Relaxed structures from a DFT study of gaseous P(SH); name: (sulfanyl)phosphorus

They can include metastable forms and fragments. An ion may have rearranged or come apart. Learned potentials proposed many of the starting structures.

The neutral form of P(SH) (1 H, 1 P and 1 S atoms, triplet), relaxed in ωB97X-D3(BJ):
3
pbc="F F F"
P 0.423 -0.444 1.369
S -0.664 -0.159 -0.367
H 0.24 0.603 -1.002

The cation of P(SH) (1 H, 1 P and 1 S atoms, charge +1, doublet), relaxed in ωB97X-D3(BJ):
3
pbc="F F F"
P 0.391 -0.445 1.306
S -0.645 -0.157 -0.314
H 0.254 0.602 -0.993

The anion of P(SH) (1 H, 1 P and 1 S atoms, charge -1, doublet), relaxed in ωB97X-D3(BJ):
3
pbc="F F F"
P 0.48 -0.432 1.44
S -0.635 -0.157 -0.317
H 0.154 0.589 -1.123
